Relaxed structures from a DFT study of the etch step (*N)2Si(OH)2 + HCOOH(g) → (*N)Si(OCHO)(OH)2 + *NH (HCOOH breaking the Si-N back bond; once the site has reacted with 1 H2O; the site also has a dative bond to *NH2) on β-Si3N4(0001) with 6.0 NH2 and 6.0 NH per nm²

They can include metastable forms and reference structures, such as a clean host or a free molecule. Learned potentials proposed many of the starting structures, and made any amorphous part.

A slab (CH48N68O4Si45), relaxed in r2SCAN+rVV10 with the first 60 atoms held:
166
Lattice="13.1581 0 0 -6.5791 11.3953 0 0 0 25" pbc="T T F"
H 10.907 0.976 6
H 6.859 1.361 6
H 1.971 1.461 6
H 4.328 4.775 6
H 0.28 5.159 6
H 8.55 5.26 6
H -2.251 8.573 6
H 6.859 8.958 6
H 1.971 9.058 6
H 4.546 1.866 6.36
H -0.657 2.727 6.36
H 9.269 3.005 6.359
H -2.033 5.664 6.36
H 5.922 6.525 6.36
H 2.689 6.803 6.359
H 4.546 9.463 6.36
H -0.657 10.323 6.36
H -3.89 10.602 6.359
N 8.772 0 7.197
Si 10.487 0.212 7.197
Si 7.731 1.379 7.197
Si 1.52 2.207 7.197
N -0.203 2.392 7.197
N 4.609 2.426 7.197
N 8.752 2.779 7.197
N 2.193 3.798 7.197
Si 3.908 4.011 7.197
Si 1.152 5.177 7.197
Si 8.099 6.006 7.197
N -1.97 6.225 7.197
N 6.376 6.191 7.197
N 2.173 6.577 7.197
N -4.386 7.597 7.197
Si -2.672 7.809 7.197
Si 7.731 8.975 7.197
Si 1.52 9.804 7.197
N -0.203 9.989 7.197
N 4.609 10.023 7.197
N -4.406 10.375 7.197
N 4.386 0 8.649
N 10.985 1.02 8.649
N 1.97 1.372 8.649
N 6.783 1.406 8.649
Si 5.059 1.591 8.649
Si -1.152 2.42 8.649
Si 9.251 3.586 8.649
N -2.193 3.799 8.649
N 4.406 4.818 8.649
N 0.203 5.205 8.649
N 8.549 5.171 8.649
Si -1.52 5.389 8.649
Si 5.427 6.218 8.649
Si 2.672 7.384 8.649
N 4.386 7.597 8.649
N -2.173 8.617 8.649
N 1.97 8.969 8.649
N 6.782 9.003 8.649
Si 5.059 9.188 8.649
Si -1.152 10.017 8.649
Si -3.908 11.183 8.649
N 8.789 0.01 10.148
Si 10.515 0.209 10.123
Si 7.736 1.391 10.108
Si 1.505 2.209 10.09
N -0.221 2.409 10.118
N 4.632 2.417 10.093
N 8.758 2.791 10.093
Si 3.913 3.995 10.116
Si 1.158 5.186 10.114
Si 8.07 5.998 10.104
N -1.956 6.228 10.078
N 6.342 6.157 10.108
N 2.178 6.589 10.087
N 8.764 7.584 10.123
Si -2.676 7.802 10.098
Si 7.738 8.973 10.097
Si 1.52 9.81 10.103
N -0.207 9.984 10.091
N 4.627 10.014 10.098
N -4.384 10.356 10.077
N 2.191 3.793 10.154
N 1.986 1.311 11.448
Si 9.238 3.618 11.54
Si -1.506 5.409 11.528
Si 2.689 7.402 11.534
Si 5.091 9.168 11.548
Si -1.15 9.986 11.549
Si -3.87 11.162 11.514
N 11.047 0.998 11.609
N 6.801 1.43 11.571
Si 5.077 1.585 11.554
Si -1.169 2.45 11.569
N -2.207 3.827 11.586
N 4.357 4.768 11.607
N 0.216 5.215 11.575
N 8.517 5.181 11.558
Si 5.393 6.164 11.578
N 4.403 7.586 11.625
N -2.182 8.601 11.554
N 1.963 8.973 11.554
N 6.809 9.025 11.556
N -2.163 11.378 11.636
H 2.333 1.958 12.148
N 4.434 2.405 12.912
N 8.774 2.724 12.914
N 6.414 6.201 12.949
N -2.059 6.252 12.891
N 2.241 6.497 12.889
N -0.146 9.997 12.934
N 4.57 10.016 12.933
N -4.389 10.336 12.932
Si 7.742 1.373 13.04
Si 8.109 6.013 13.026
Si -2.694 7.822 13.03
Si 7.724 8.965 13.024
Si 1.55 9.792 13.028
Si 10.481 0.179 13.053
Si 3.789 3.986 13.087
Si 1.127 5.237 13.079
N -0.402 2.704 13.201
N 8.762 7.607 13.172
N 2.194 11.39 13.182
H -0.719 3.651 13.424
N 2.056 3.781 13.391
H 4.151 1.721 13.614
H -2.386 5.629 13.625
H 2.938 6.524 13.628
H 6.056 6.849 13.648
H 4.196 9.375 13.63
H 1.411 0.248 13.699
H 9.345 2.937 13.721
H -3.69 10.422 13.667
H -0.564 10.581 13.65
H -1.055 2.146 13.796
O 1.028 0.906 14.323
Si 1.241 2.522 14.328
N 8.663 5.181 14.44
H -0.514 6.266 14.437
N 6.741 8.912 14.437
N 2.093 8.954 14.43
N 11.031 0.924 14.512
N 6.859 1.503 14.503
H 6.037 2.091 14.498
N 4.335 4.873 14.457
H 5.324 5.051 14.548
N 0.204 5.56 14.471
N -2.171 8.509 14.509
H 1.744 8.024 14.617
H -1.222 8.842 14.581
H 6.12 9.688 14.608
H 8.179 4.336 14.712
H 11.918 0.645 14.913
O 3.82 0.459 15.114
H 6.71 0.701 15.095
H -2.786 9.058 15.089
H 10.358 1.16 15.225
H 0.058 4.869 15.193
H 8.796 5.784 15.241
H 3.92 4.57 15.328
H 7.247 8.665 15.277
H 2.143 9.506 15.274
O 2.713 2.382 15.522
O 0.318 3.054 15.617
C 3.451 1.372 15.845
H 0.835 3.028 16.425
H 3.789 1.407 16.897

A slab (CH48N68O4Si45), relaxed in r2SCAN+rVV10 with the first 60 atoms held:
166
Lattice="13.1581 0 0 -6.5791 11.3953 0 0 0 25" pbc="T T F"
H 10.907 0.976 6
H 6.859 1.361 6
H 1.971 1.461 6
H 4.328 4.775 6
H 0.28 5.159 6
H 8.55 5.26 6
H -2.251 8.573 6
H 6.859 8.958 6
H 1.971 9.058 6
H 4.546 1.866 6.36
H -0.657 2.727 6.36
H 9.268 3.005 6.359
H -2.033 5.664 6.36
H 5.922 6.525 6.36
H 2.69 6.803 6.359
H 4.546 9.463 6.36
H -0.657 10.323 6.36
H -3.89 10.602 6.359
N 8.772 0 7.197
Si 10.487 0.212 7.197
Si 7.731 1.378 7.197
Si 1.52 2.207 7.197
N -0.203 2.392 7.197
N 4.609 2.426 7.197
N 8.752 2.779 7.197
N 2.193 3.798 7.197
Si 3.908 4.011 7.197
Si 1.152 5.177 7.197
Si 8.099 6.006 7.197
N -1.97 6.225 7.197
N 6.376 6.19 7.197
N 2.173 6.577 7.197
N -4.386 7.597 7.197
Si -2.672 7.809 7.197
Si 7.731 8.975 7.197
Si 1.52 9.804 7.197
N -0.203 9.989 7.197
N 4.609 10.023 7.197
N -4.406 10.375 7.197
N 4.386 0 8.649
N 10.985 1.02 8.649
N 1.97 1.372 8.649
N 6.782 1.406 8.649
Si 5.059 1.591 8.649
Si -1.152 2.42 8.649
Si 9.251 3.586 8.649
N -2.193 3.798 8.649
N 4.406 4.818 8.649
N 0.203 5.205 8.649
N 8.549 5.171 8.649
Si -1.52 5.39 8.649
Si 5.427 6.218 8.649
Si 2.672 7.384 8.649
N 4.386 7.597 8.649
N -2.173 8.617 8.649
N 1.97 8.969 8.649
N 6.782 9.003 8.649
Si 5.059 9.188 8.649
Si -1.152 10.017 8.649
Si -3.908 11.183 8.649
N 8.789 0.011 10.147
Si 10.514 0.209 10.123
Si 7.734 1.391 10.109
Si 1.504 2.207 10.091
N -0.221 2.409 10.118
N 4.631 2.417 10.093
N 8.757 2.792 10.093
Si 3.912 3.994 10.116
Si 1.157 5.186 10.115
Si 8.069 5.998 10.104
N -1.958 6.226 10.079
N 6.342 6.158 10.108
N 2.178 6.588 10.086
N 8.763 7.584 10.126
Si -2.676 7.801 10.095
Si 7.739 8.976 10.098
Si 1.52 9.811 10.103
N -0.206 9.986 10.09
N 4.627 10.015 10.098
N -4.382 10.357 10.079
N 2.189 3.793 10.156
N 1.979 1.307 11.45
Si 9.238 3.615 11.54
Si -1.507 5.406 11.529
Si 2.689 7.404 11.532
N -2.18 8.601 11.549
Si 5.091 9.169 11.547
Si -1.149 9.99 11.548
Si -3.872 11.162 11.522
N 11.046 0.996 11.61
N 6.8 1.431 11.572
Si 5.074 1.586 11.557
Si -1.167 2.446 11.571
N -2.207 3.824 11.588
N 4.356 4.771 11.605
N 0.214 5.22 11.577
N 8.516 5.179 11.559
Si 5.391 6.166 11.576
N 4.403 7.588 11.621
N 1.964 8.975 11.553
N 6.81 9.029 11.559
N -2.164 11.379 11.636
H 2.301 1.952 12.164
N 4.432 2.41 12.912
N 8.776 2.721 12.915
N -2.072 6.245 12.896
N 6.411 6.208 12.946
N 2.243 6.501 12.887
N -0.149 9.984 12.933
N 4.566 10.013 12.933
N -4.378 10.338 12.946
Si 7.739 1.371 13.042
Si 8.104 6.014 13.022
Si -2.695 7.824 13.013
Si 7.726 8.972 13.028
Si 1.546 9.789 13.028
Si 10.477 0.176 13.052
Si 3.792 3.99 13.087
Si 1.13 5.241 13.08
N -0.393 2.694 13.196
N 8.762 7.606 13.182
N 2.19 11.387 13.179
H -0.719 3.636 13.422
N 2.058 3.791 13.396
H 4.173 1.734 13.634
H -2.45 5.616 13.601
H 2.943 6.527 13.625
H 6.055 6.861 13.643
H 4.183 9.371 13.625
H -3.627 10.311 13.639
H 9.385 2.892 13.705
H -0.593 10.514 13.674
H 1.488 0.254 13.754
H -1.037 2.133 13.794
O 1.08 0.926 14.352
Si 1.259 2.542 14.359
N 8.658 5.175 14.435
H -0.542 6.253 14.37
N -2.226 8.671 14.43
N 6.733 8.915 14.436
N 2.088 8.954 14.432
N 11.023 0.92 14.513
N 6.868 1.519 14.51
H 6.074 2.146 14.494
N 4.339 4.878 14.455
H 5.328 5.057 14.548
N 0.208 5.588 14.472
H 1.743 8.023 14.622
H -1.253 8.82 14.646
H 6.097 9.685 14.582
H 8.209 4.296 14.657
H 11.909 0.642 14.919
H 6.628 0.704 15.053
O 3.901 0.62 15.186
H 10.347 1.146 15.226
H 0.016 4.879 15.166
H 3.918 4.585 15.325
H 8.695 5.761 15.259
H -2.777 8.525 15.261
H 7.25 8.722 15.283
H 2.144 9.509 15.274
O 2.682 2.475 15.585
O 0.279 3.073 15.608
C 3.478 1.507 15.912
H 0.776 3.074 16.429
H 3.803 1.565 16.968

A slab (CH48N68O4Si45), relaxed in r2SCAN+rVV10 with the first 60 atoms held:
166
Lattice="13.1581 0 0 -6.5791 11.3953 0 0 0 25" pbc="T T F"
H 10.907 0.976 6
H 6.859 1.361 6
H 1.971 1.461 6
H 4.328 4.775 6
H 0.28 5.159 6
H 8.55 5.26 6
H -2.251 8.573 6
H 6.859 8.958 6
H 1.971 9.058 6
H 4.546 1.866 6.36
H -0.657 2.727 6.36
H 9.269 3.005 6.359
H -2.033 5.664 6.36
H 5.922 6.525 6.36
H 2.689 6.803 6.359
H 4.546 9.463 6.36
H -0.657 10.323 6.36
H -3.89 10.602 6.359
N 8.772 0 7.197
Si 10.487 0.212 7.197
Si 7.731 1.379 7.197
Si 1.52 2.207 7.197
N -0.203 2.392 7.197
N 4.609 2.426 7.197
N 8.752 2.779 7.197
N 2.193 3.798 7.197
Si 3.908 4.011 7.197
Si 1.152 5.177 7.197
Si 8.099 6.006 7.197
N -1.97 6.225 7.197
N 6.376 6.191 7.197
N 2.173 6.577 7.197
N -4.386 7.597 7.197
Si -2.672 7.809 7.197
Si 7.731 8.975 7.197
Si 1.52 9.804 7.197
N -0.203 9.989 7.197
N 4.609 10.023 7.197
N -4.406 10.375 7.197
N 4.386 0 8.649
N 10.985 1.02 8.649
N 1.97 1.372 8.649
N 6.783 1.406 8.649
Si 5.059 1.591 8.649
Si -1.152 2.42 8.649
Si 9.251 3.586 8.649
N -2.193 3.799 8.649
N 4.406 4.818 8.649
N 0.203 5.205 8.649
N 8.549 5.171 8.649
Si -1.52 5.389 8.649
Si 5.427 6.218 8.649
Si 2.672 7.384 8.649
N 4.386 7.597 8.649
N -2.173 8.617 8.649
N 1.97 8.969 8.649
N 6.782 9.003 8.649
Si 5.059 9.188 8.649
Si -1.152 10.017 8.649
Si -3.908 11.183 8.649
N 8.766 0.004 10.126
Si 10.485 0.2 10.098
Si 7.736 1.397 10.103
Si 1.501 2.214 10.09
N -0.224 2.402 10.092
N 4.631 2.422 10.091
N 8.762 2.798 10.1
Si 3.916 4 10.115
Si 1.158 5.187 10.125
Si 8.083 6.002 10.101
N -1.937 6.214 10.104
N 6.357 6.18 10.094
N 2.178 6.591 10.092
N 8.773 7.59 10.131
Si -2.661 7.794 10.102
Si 7.742 8.982 10.101
Si 1.508 9.806 10.1
N -0.215 9.985 10.091
N 4.617 10.015 10.091
N -4.378 10.366 10.09
N 2.195 3.798 10.17
N 1.99 1.325 11.45
Si -1.176 2.408 11.54
Si 2.681 7.406 11.542
Si -3.88 11.18 11.537
N 10.972 1.003 11.553
N 6.793 1.432 11.558
Si 5.072 1.594 11.553
Si 9.25 3.611 11.562
N 4.392 4.805 11.583
N 0.246 5.196 11.609
N 8.54 5.185 11.558
Si -1.479 5.386 11.571
Si 5.412 6.213 11.555
N 4.397 7.611 11.631
N -2.174 8.614 11.551
N 1.96 8.977 11.552
N 6.807 9.054 11.561
Si 5.084 9.197 11.552
Si -1.146 10.002 11.555
N -2.185 3.805 11.66
N -2.169 11.39 11.658
H 2.166 1.956 12.224
N -0.199 2.361 12.948
N 4.504 2.455 12.916
N 8.751 2.73 12.942
N -2.048 6.263 12.921
N 6.449 6.275 12.903
N 2.227 6.51 12.909
N -0.148 10 12.939
N 4.573 10.063 12.936
Si 10.463 0.228 13.023
Si 7.717 1.367 13.02
Si 8.133 6.05 13.006
Si -2.678 7.843 13.016
Si 7.721 9.006 13.035
Si 1.545 9.796 13.022
N -4.408 10.402 12.993
H 0.177 1.433 13.112
Si 3.93 4.061 13.089
Si 1.15 5.209 13.126
N 8.761 0 13.178
N -4.381 7.647 13.179
H 4.144 1.803 13.608
H 9.494 2.705 13.638
N 2.224 3.88 13.563
H -2.437 5.639 13.626
H 2.948 6.544 13.627
H 6.09 6.923 13.602
H 4.179 9.426 13.629
H -3.607 10.244 13.614
H -0.493 10.677 13.619
H -0.74 2.652 13.751
H 2.026 0.549 14.033
N 6.706 1.302 14.417
N 4.55 4.952 14.418
N 8.672 5.214 14.42
H -0.515 6.195 14.392
N -2.234 8.744 14.419
N 6.723 8.921 14.44
N 2.108 8.963 14.425
N 10.852 1.082 14.483
H 8.349 4.265 14.546
H 5.54 5.137 14.454
N 0.223 5.518 14.528
O 2.366 1.262 14.619
H 6.047 2.053 14.568
H 1.768 8.027 14.598
H -1.257 8.946 14.571
H 6.058 9.666 14.587
H 11.791 1.188 14.836
Si 1.856 2.784 14.819
H -0.111 4.743 15.084
H 10.234 0.835 15.244
H 7.17 1.042 15.276
H 4.166 4.701 15.316
H 8.605 5.742 15.278
H -2.69 8.455 15.273
H 7.232 8.721 15.29
H 2.092 9.513 15.273
O 0.382 2.843 15.535
O 2.91 3.209 16.124
H 0.508 2.721 16.499
C 2.668 3.035 17.408
O 1.626 2.657 17.898
H 3.542 3.291 18.023

A slab (CH48N68O4Si45), relaxed in r2SCAN+rVV10 with the first 60 atoms held:
166
Lattice="13.1581 0 0 -6.5791 11.3953 0 0 0 25" pbc="T T F"
H 10.907 0.976 6
H 6.859 1.361 6
H 1.971 1.461 6
H 4.328 4.775 6
H 0.28 5.159 6
H 8.55 5.26 6
H -2.251 8.573 6
H 6.859 8.958 6
H 1.971 9.058 6
H 4.546 1.866 6.36
H -0.657 2.727 6.36
H 9.269 3.005 6.359
H -2.033 5.664 6.36
H 5.922 6.525 6.36
H 2.689 6.803 6.359
H 4.546 9.463 6.36
H -0.657 10.323 6.36
H -3.89 10.602 6.359
N 8.772 0 7.197
Si 10.487 0.212 7.197
Si 7.731 1.379 7.197
Si 1.52 2.207 7.197
N -0.203 2.392 7.197
N 4.609 2.426 7.197
N 8.752 2.779 7.197
N 2.193 3.798 7.197
Si 3.908 4.011 7.197
Si 1.152 5.177 7.197
Si 8.099 6.006 7.197
N -1.97 6.225 7.197
N 6.376 6.191 7.197
N 2.173 6.577 7.197
N -4.386 7.597 7.197
Si -2.672 7.809 7.197
Si 7.731 8.975 7.197
Si 1.52 9.804 7.197
N -0.203 9.989 7.197
N 4.609 10.023 7.197
N -4.406 10.375 7.197
N 4.386 0 8.649
N 10.985 1.02 8.649
N 1.97 1.372 8.649
N 6.783 1.406 8.649
Si 5.059 1.591 8.649
Si -1.152 2.42 8.649
Si 9.251 3.586 8.649
N -2.193 3.799 8.649
N 4.406 4.818 8.649
N 0.203 5.205 8.649
N 8.549 5.171 8.649
Si -1.52 5.389 8.649
Si 5.427 6.218 8.649
Si 2.672 7.384 8.649
N 4.386 7.597 8.649
N -2.173 8.617 8.649
N 1.97 8.969 8.649
N 6.782 9.003 8.649
Si 5.059 9.188 8.649
Si -1.152 10.017 8.649
Si -3.908 11.183 8.649
N 8.764 0.004 10.128
Si 10.485 0.201 10.098
Si 7.733 1.397 10.104
Si 1.501 2.212 10.095
N -0.222 2.403 10.09
N 4.628 2.421 10.093
N 8.761 2.795 10.097
Si 3.917 4 10.12
Si 1.159 5.191 10.124
Si 8.085 6.002 10.101
N -1.936 6.212 10.103
N 6.359 6.177 10.091
N 2.179 6.594 10.095
N -4.38 7.588 10.133
Si -2.658 7.794 10.104
Si 7.745 8.981 10.098
Si 1.507 9.808 10.098
N -0.216 9.984 10.093
N 4.618 10.016 10.09
N -4.378 10.365 10.083
N 2.194 3.802 10.182
N 10.973 1.004 11.55
N 1.994 1.322 11.452
Si -1.17 2.402 11.545
Si 5.417 6.216 11.55
Si 2.69 7.419 11.537
Si -3.89 11.17 11.541
N 6.787 1.437 11.561
Si 5.062 1.585 11.552
Si 9.252 3.604 11.557
N 4.399 4.802 11.591
N 0.244 5.22 11.617
N 8.541 5.177 11.553
Si -1.49 5.38 11.566
N 4.403 7.614 11.625
N -2.154 8.595 11.558
N 1.959 8.98 11.553
N 6.81 9.037 11.555
Si 5.092 9.201 11.551
Si -1.146 9.999 11.56
N -2.184 3.8 11.652
N -2.172 11.382 11.659
H 2.164 1.928 12.247
N -0.185 2.415 12.926
N 4.47 2.442 12.914
N 8.755 2.73 12.94
N -2.058 6.239 12.933
N 6.454 6.279 12.893
N 2.261 6.524 12.919
N -0.143 10.007 12.943
N 4.578 10.066 12.933
N -4.389 10.335 12.942
Si 10.475 0.234 13.024
Si 7.718 1.372 13.02
Si 8.13 6.029 13.005
Si -2.681 7.835 13.021
Si 7.732 8.981 13.025
Si 1.553 9.81 13.02
H 0.37 1.592 13.121
Si 3.96 4.067 13.11
Si 1.174 5.224 13.096
N 8.767 0.01 13.18
N -4.377 7.616 13.188
H 4.127 1.789 13.61
H 9.508 2.689 13.625
N 2.259 3.95 13.634
H -2.529 5.611 13.587
H 3.039 6.487 13.576
H 6.096 6.925 13.594
H 4.19 9.433 13.631
H -3.625 10.28 13.612
H -0.485 10.691 13.618
H -0.643 2.745 13.761
H -0.669 6.076 14.223
N 6.701 1.315 14.416
N 4.628 4.94 14.425
H 5.62 5.12 14.418
N 8.666 5.187 14.415
N -2.217 8.72 14.431
N 6.735 8.905 14.432
N 2.134 8.98 14.416
N 10.867 1.101 14.471
H 8.363 4.233 14.542
N 0.132 5.499 14.477
H 1.87 8.014 14.537
H -1.237 8.933 14.55
H 6.061 2.083 14.565
H 6.08 9.653 14.605
H 11.815 1.242 14.786
O 2.127 1.397 14.773
Si 1.914 3.061 15.055
H 0.647 5.957 15.223
H 10.284 0.843 15.255
H 7.175 1.075 15.276
H 0.007 4.02 15.325
H 4.292 4.651 15.334
H 8.615 5.712 15.277
H -2.626 8.379 15.29
H 7.199 8.612 15.28
H 2.083 9.495 15.284
H -4.424 10.894 15.425
O 0.406 3.157 15.635
C 2.21 0.532 15.786
O 3.019 3.43 16.209
H 2.961 2.795 16.938
O 2.33 0.828 16.951
